Relaxed surfaces of AlKLa4Ti2O12 (P4/mmm)

Miller indices refer to the conventional cell with roughly a = 3.8 Å, c = 19.8 Å. A slab's termination, or an adsorbate's site, needn't be the most stable one. Unless it was free, the lattice is the bulk crystal's, which may come from another functional.

A (001) slab (2 Al, 2 K, 8 La, 24 O and 4 Ti atoms), relaxed in r2SCAN:
40
Lattice="5.2918 0 0 0 5.2918 0 0 0 36.0376" pbc="T T F"
K 0 0 8.536
O 2.646 0 9.291
O 0 2.646 9.291
Ti 2.646 0 10.959
Ti 0 2.646 10.959
O 1.318 1.318 11.62
O 3.974 1.318 11.62
O 1.318 3.974 11.62
O 3.974 3.974 11.62
La 2.646 2.646 13.14
La 0 0 13.159
O 2.646 0 13.938
O 0 2.646 13.938
O 0 0 16.005
O 2.646 2.646 16.006
La 2.646 0 16.165
La 0 2.646 16.165
Al 0 0 18.02
O 1.323 1.323 18.019
O 3.969 1.323 18.019
Al 2.646 2.646 18.018
O 1.323 3.969 18.019
O 3.969 3.969 18.019
La 2.646 0 19.873
La 0 2.646 19.873
O 0 0 20.031
O 2.646 2.646 20.033
O 2.646 0 22.1
O 0 2.646 22.1
La 0 0 22.898
La 2.646 2.646 22.878
O 1.328 1.328 24.417
O 3.964 1.328 24.417
O 1.328 3.964 24.417
O 3.964 3.964 24.417
Ti 2.646 0 25.079
Ti 0 2.646 25.079
O 2.646 0 26.747
O 0 2.646 26.747
K 2.646 2.646 27.502

A (001) slab (1 Al, 1 K, 4 La, 12 O and 2 Ti atoms), relaxed in r2SCAN with the first 10 atoms held:
20
Lattice="3.7418 0 0 0 3.7418 0 0 0 34.5725" pbc="T T F"
La 0 0 13.15
O 1.871 1.871 13.938
O 0 0 16.006
La 1.871 1.871 16.165
Al 0 0 18.019
O 1.871 0 18.019
O 0 1.871 18.019
La 1.871 1.871 19.872
O 0 0 20.032
O 1.871 1.871 22.099
K 0 0 8.642
O 1.871 1.871 9.255
Ti 1.871 1.871 10.989
O 1.871 0 11.568
O 0 1.871 11.568
La 0 0 23
O 1.871 0 24.477
O 0 1.871 24.477
Ti 1.871 1.871 25.209
O 1.871 1.871 26.857
